Relaxed structures: Cd(0001) on BaO-ended BaSnO3(001) (cubic perovskite structure)

The metal film is strained to fit the substrate, and the learned potential PET-MAD placed it. DFT then relaxed the substrate's upper half and the film's two nearest planes, with the rest of the film rigid.

The interface (14 Ba, 64 Cd, 42 O and 14 Sn atoms), relaxed in r2SCAN+rVV10:
134
Lattice="4.1183 4.1183 0 -12.3549 16.4732 0 0 0 29.0067" pbc="T T F"
O 0 2.059 5.5
Sn 2.059 2.059 5.517
O -2.059 4.118 5.5
O 2.06 4.118 5.5
O -4.118 6.177 5.5
Sn -2.059 6.177 5.517
O 0 6.177 5.5
Sn 2.059 6.177 5.517
O -6.177 8.236 5.5
O -2.059 8.236 5.5
Sn -6.177 10.295 5.517
O -4.118 10.295 5.5
Sn -2.059 10.295 5.517
O -6.177 12.354 5.5
Sn -10.296 14.414 5.517
O -8.236 14.414 5.5
Sn -6.177 14.414 5.517
O -4.118 14.414 5.5
O -10.295 16.473 5.5
O -6.177 16.473 5.5
O -8.236 18.532 5.5
Ba 0 0 7.528
O 2.059 2.059 7.528
Ba 0 4.118 7.528
O -2.059 6.177 7.528
O 2.059 6.177 7.528
Ba -4.118 8.237 7.528
Ba 0 8.237 7.528
O -6.178 10.296 7.528
O -2.059 10.296 7.528
Ba -8.237 12.355 7.528
Ba -4.118 12.355 7.528
O -10.296 14.414 7.528
O -6.178 14.414 7.528
Ba -8.237 16.473 7.528
O 0.004 2.049 9.604
O -2.068 4.103 9.637
O 2.065 4.106 9.574
O -4.095 6.193 9.636
Sn -2.043 6.181 9.623
O 0.007 6.156 9.592
Sn 2.048 6.16 9.605
O -2.038 8.23 9.611
Sn -6.197 10.285 9.621
O -4.144 10.274 9.634
Sn -2.059 10.293 9.613
O -6.174 12.363 9.636
O -2.082 12.356 9.605
Sn -10.307 14.406 9.59
O -8.242 14.419 9.606
Sn -6.168 14.424 9.604
O -4.129 14.428 9.591
O -10.297 16.47 9.603
O -6.183 16.479 9.577
Sn -10.285 18.534 9.588
O -8.236 18.528 9.576
Ba -0.017 4.052 11.472
Ba -4.12 12.283 11.545
Ba -8.22 12.408 11.48
Ba -8.269 16.448 11.479
Ba -12.321 16.489 11.48
Ba -4.119 8.233 11.595
Ba -0.004 8.295 11.556
O -2.062 10.296 11.637
O 2.072 6.079 11.678
O -1.966 6.168 11.709
O -6.276 10.292 11.707
O -10.341 14.396 11.668
O -6.193 14.497 11.679
O -10.252 18.541 11.663
Cd 1.907 5.466 14.022
Cd -6.023 15.049 14.022
Cd -6.628 18.265 14.027
Cd -9.845 18.751 14.024
Cd -1.147 6.029 14.104
Cd -7.099 10.359 14.102
Cd -1.715 8.808 14.917
Cd -2.426 11.657 14.871
Cd -0.098 3.269 14.963
Cd 1.114 8.011 15.044
Cd -5.233 12.483 15.041
Cd -8.155 13.108 14.975
Cd -8.703 16.15 14.962
Cd -11.904 16.744 14.961
Cd -3.771 6.733 15.052
Cd -4.496 9.622 15.066
Cd 1.54 3.526 17.503
Cd 0.745 6.327 17.544
Cd -8.558 11.53 17.516
Cd -9.35 14.365 17.504
Cd -8.019 19.22 17.491
Cd -0.564 1.468 17.576
Cd -1.303 4.309 17.61
Cd -2.076 7.12 17.611
Cd -5.747 10.776 17.629
Cd -3.655 12.846 17.617
Cd -6.495 13.627 17.579
Cd -7.236 16.427 17.568
Cd -10.073 17.194 17.562
Cd -4.947 7.932 17.653
Cd -0.042 9.184 17.656
Cd -2.875 9.99 17.667
Cd -0.123 3.098 20.322
Cd 1.936 5.157 20.322
Cd -0.895 5.929 20.322
Cd -3.726 6.702 20.322
Cd 1.164 7.988 20.322
Cd -1.667 8.761 20.322
Cd -4.499 9.533 20.322
Cd -7.33 10.305 20.322
Cd -2.439 11.592 20.322
Cd -5.271 12.364 20.322
Cd -8.102 13.136 20.322
Cd -6.043 15.196 20.322
Cd -8.874 15.968 20.322
Cd -11.706 16.74 20.322
Cd -6.815 18.027 20.322
Cd -9.646 18.799 20.322
Cd -0.552 1.468 23.107
Cd 1.507 3.527 23.107
Cd -1.324 4.299 23.107
Cd 0.735 6.358 23.107
Cd -2.096 7.131 23.107
Cd -4.928 7.903 23.107
Cd -0.037 9.19 23.107
Cd -2.868 9.962 23.107
Cd -5.7 10.734 23.107
Cd -8.531 11.506 23.107
Cd -3.641 12.793 23.107
Cd -6.472 13.565 23.107
Cd -9.303 14.338 23.107
Cd -7.244 16.397 23.107
Cd -10.075 17.169 23.107
Cd -8.016 19.228 23.107

The substrate's slab alone (14 Ba, 42 O and 14 Sn atoms), relaxed in r2SCAN+rVV10:
70
Lattice="4.1183 4.1183 0 -12.3549 16.4732 0 0 0 29.0067" pbc="T T F"
O 0 2.059 5.5
Sn 2.059 2.059 5.517
O -2.059 4.118 5.5
O 2.06 4.118 5.5
O -4.118 6.177 5.5
Sn -2.059 6.177 5.517
O 0 6.177 5.5
Sn 2.059 6.177 5.517
O -6.177 8.236 5.5
O -2.059 8.236 5.5
Sn -6.177 10.295 5.517
O -4.118 10.295 5.5
Sn -2.059 10.295 5.517
O -6.177 12.354 5.5
Sn -10.296 14.414 5.517
O -8.236 14.414 5.5
Sn -6.177 14.414 5.517
O -4.118 14.414 5.5
O -10.295 16.473 5.5
O -6.177 16.473 5.5
O -8.236 18.532 5.5
Ba 0 0 7.528
O 2.059 2.059 7.528
Ba 0 4.118 7.528
O -2.059 6.177 7.528
O 2.059 6.177 7.528
Ba -4.118 8.237 7.528
Ba 0 8.237 7.528
O -6.178 10.296 7.528
O -2.059 10.296 7.528
Ba -8.237 12.355 7.528
Ba -4.118 12.355 7.528
O -10.296 14.414 7.528
O -6.178 14.414 7.528
Ba -8.237 16.473 7.528
O 0 2.059 9.592
Sn 2.059 2.059 9.621
O -2.059 4.118 9.592
O 2.059 4.118 9.592
O -4.118 6.177 9.592
Sn -2.059 6.177 9.621
O 0 6.177 9.592
Sn 2.059 6.177 9.621
O -6.178 8.236 9.592
O -2.059 8.236 9.592
Sn -6.178 10.296 9.621
O -4.118 10.296 9.592
Sn -2.059 10.296 9.621
O -6.178 12.355 9.592
Sn -10.296 14.414 9.621
O -8.237 14.414 9.592
Sn -6.178 14.414 9.621
O -4.118 14.414 9.592
O -10.296 16.473 9.592
O -6.178 16.473 9.592
O -8.237 18.532 9.592
Ba 0 4.118 11.535
Ba 4.118 4.118 11.535
Ba -4.119 8.236 11.535
Ba 0 8.236 11.535
Ba -8.237 12.354 11.535
Ba -4.119 12.354 11.535
Ba -8.237 16.473 11.535
O 2.059 2.059 11.656
O -2.059 6.178 11.656
O 2.059 6.178 11.656
O -6.177 10.296 11.656
O -2.059 10.296 11.656
O -10.296 14.414 11.656
O -6.177 14.414 11.656

The strained film alone (64 Cd atoms), relaxed in r2SCAN+rVV10:
64
Lattice="4.1183 4.1183 0 -12.3549 16.4732 0 0 0 29.0067" pbc="T T F"
Cd -0.144 3.231 13.833
Cd -2.975 4.003 13.833
Cd 1.915 5.29 13.833
Cd -0.916 6.062 13.833
Cd -3.747 6.834 13.833
Cd -1.688 8.893 13.833
Cd -4.52 9.665 13.834
Cd -7.351 10.438 13.833
Cd -2.46 11.725 13.833
Cd -5.292 12.497 13.833
Cd -8.123 13.269 13.833
Cd -6.064 15.328 13.833
Cd -8.895 16.1 13.833
Cd -11.727 16.872 13.833
Cd -6.836 18.159 13.833
Cd -9.667 18.932 13.833
Cd -0.584 1.604 16.625
Cd 1.476 3.663 16.626
Cd -1.356 4.435 16.626
Cd 0.703 6.495 16.625
Cd -2.128 7.267 16.626
Cd -4.959 8.039 16.626
Cd -0.069 9.326 16.625
Cd -2.9 10.098 16.626
Cd -5.732 10.87 16.626
Cd -8.563 11.642 16.626
Cd -3.672 12.929 16.626
Cd -6.504 13.702 16.626
Cd -9.335 14.474 16.625
Cd -7.276 16.533 16.626
Cd -10.107 17.305 16.625
Cd -8.048 19.364 16.625
Cd -0.144 3.226 19.373
Cd -2.976 3.999 19.373
Cd 1.915 5.286 19.373
Cd -0.916 6.058 19.373
Cd -3.748 6.83 19.373
Cd -1.689 8.889 19.373
Cd -4.52 9.661 19.373
Cd -7.351 10.433 19.373
Cd -2.461 11.72 19.373
Cd -5.292 12.493 19.373
Cd -8.123 13.265 19.373
Cd -6.064 15.324 19.373
Cd -8.896 16.096 19.373
Cd -11.727 16.868 19.373
Cd -6.837 18.155 19.373
Cd -9.668 18.927 19.373
Cd -0.573 1.596 22.158
Cd 1.486 3.655 22.158
Cd -1.345 4.428 22.158
Cd 0.714 6.487 22.158
Cd -2.118 7.259 22.158
Cd -4.949 8.031 22.158
Cd -0.059 9.318 22.158
Cd -2.89 10.09 22.158
Cd -5.721 10.862 22.158
Cd -8.552 11.635 22.158
Cd -3.662 12.922 22.158
Cd -6.493 13.694 22.158
Cd -9.325 14.466 22.158
Cd -7.265 16.525 22.158
Cd -10.097 17.297 22.158
Cd -8.038 19.356 22.158
